Relaxed structures from a DFT study of the reaction BH3(g) → BH2* + H* (dissociative adsorption) at the two atoms of one dimer (bare Si and bare Si) on clean Si(001)-2×1, with one Sb atom in the nearest like top site that isn't bonded to the site

They can include metastable forms and reference structures, such as a clean host or a free molecule. Learned potentials proposed many of the starting structures, and made any amorphous part.

A slab (BH35SbSi111, net moment 1 μB), relaxed in r2SCAN+rVV10 with the first 64 atoms held:
148
Lattice="15.3748 0 0 0 15.3748 0 0 0 25" pbc="T T F"
H 1.922 0.789 6
H 5.766 0.789 6
H 9.609 0.789 6
H 13.453 0.789 6
H 1.922 3.055 6
H 5.766 3.055 6
H 9.609 3.055 6
H 13.453 3.055 6
H 1.922 4.633 6
H 5.766 4.633 6
H 9.609 4.633 6
H 13.453 4.633 6
H 1.922 6.899 6
H 5.766 6.899 6
H 9.609 6.899 6
H 13.453 6.899 6
H 1.922 8.476 6
H 5.766 8.476 6
H 9.609 8.476 6
H 13.453 8.476 6
H 1.922 10.742 6
H 5.766 10.742 6
H 9.609 10.742 6
H 13.453 10.742 6
H 1.922 12.32 6
H 5.766 12.32 6
H 9.609 12.32 6
H 13.453 12.32 6
H 1.922 14.586 6
H 5.766 14.586 6
H 9.609 14.586 6
H 13.453 14.586 6
Si 1.922 1.922 6.968
Si 5.766 1.922 6.968
Si 9.609 1.922 6.968
Si 13.453 1.922 6.968
Si 1.922 5.766 6.968
Si 5.766 5.766 6.968
Si 9.609 5.766 6.968
Si 13.453 5.766 6.968
Si 1.922 9.609 6.968
Si 5.766 9.609 6.968
Si 9.609 9.609 6.968
Si 13.453 9.609 6.968
Si 1.922 13.453 6.968
Si 5.766 13.453 6.968
Si 9.609 13.453 6.968
Si 13.453 13.453 6.968
Si 0 1.922 8.327
Si 3.844 1.922 8.327
Si 7.687 1.922 8.327
Si 11.531 1.922 8.327
Si 0 5.766 8.327
Si 3.844 5.766 8.327
Si 7.687 5.766 8.327
Si 11.531 5.766 8.327
Si 0 9.609 8.327
Si 3.844 9.609 8.327
Si 7.687 9.609 8.327
Si 11.531 9.609 8.327
Si 0 13.453 8.327
Si 3.844 13.453 8.327
Si 7.687 13.453 8.327
Si 11.531 13.453 8.327
Si 7.675 -0.001 9.689
Si 11.584 0 9.691
Si 15.353 -0.001 9.687
Si 3.863 3.843 9.685
Si 7.632 3.843 9.681
Si 11.562 3.842 9.675
Si 15.316 3.842 9.68
Si 3.905 7.689 9.682
Si 7.671 7.687 9.688
Si 11.575 7.686 9.693
Si 15.353 7.688 9.687
Si 3.861 11.531 9.685
Si 7.623 11.532 9.68
Si 11.552 11.535 9.678
Si 15.315 11.533 9.679
Si 3.903 15.372 9.678
Si 1.95 -0.001 10.939
Si 1.894 3.843 10.941
Si 9.599 3.843 10.923
Si 1.95 7.689 10.94
Si 1.891 11.53 10.941
Si 9.585 11.54 10.926
Si 9.633 0.009 10.969
Si 9.623 7.679 10.973
Si 13.475 0 11.145
Si 5.743 3.843 11.137
Si 13.433 3.838 11.138
Si 5.791 7.694 11.141
Si 13.471 7.689 11.141
Si 5.738 11.528 11.142
Si 13.428 11.538 11.133
Si 5.79 15.364 11.132
Si 1.921 1.92 12.267
Si 9.641 1.951 12.271
Si 9.618 5.73 12.268
Si 1.921 5.766 12.266
Si 1.923 9.609 12.269
Si 9.586 9.633 12.254
Si 9.6 13.447 12.279
Si 1.92 13.452 12.266
Si 5.749 1.911 12.531
Si 5.756 5.766 12.543
Si 13.457 5.762 12.541
Si 13.46 9.621 12.538
Si 13.449 1.92 12.554
Si 5.774 9.614 12.559
Si 5.764 13.448 12.552
Si 13.451 13.45 12.553
Si 7.794 1.933 13.739
Si 3.735 1.81 13.804
Si 11.416 1.854 13.803
Si 0.105 2.027 13.801
Si 0.105 5.657 13.8
Si 7.805 5.721 13.755
Si 11.42 5.762 13.772
Si 3.735 5.876 13.803
Si 3.74 9.502 13.804
Si 11.421 9.598 13.769
Si 0.107 9.718 13.803
Si 7.816 9.744 13.795
Si 0.106 13.345 13.803
Si 7.782 13.31 13.822
Si 3.735 13.557 13.802
Si 11.423 13.556 13.815
Si 0.991 0 14.537
Si 2.855 3.843 14.535
Si 0.986 7.687 14.537
Si 2.851 11.529 14.539
Si 8.706 15.315 14.518
Si 10.485 11.569 14.571
Si 8.506 7.72 14.735
Si 10.896 3.821 14.965
Si 10.852 7.685 14.99
Si 10.914 0.012 15.228
Si 0.631 3.842 15.256
Si 3.212 7.689 15.263
Si 0.627 11.531 15.263
Si 8.267 11.523 15.31
Si 3.216 15.371 15.264
Sb 8.293 3.819 15.479
H 8.321 7.686 16.333
B 9.701 7.669 16.666
H 9.7 6.609 17.226
H 9.703 8.688 17.293
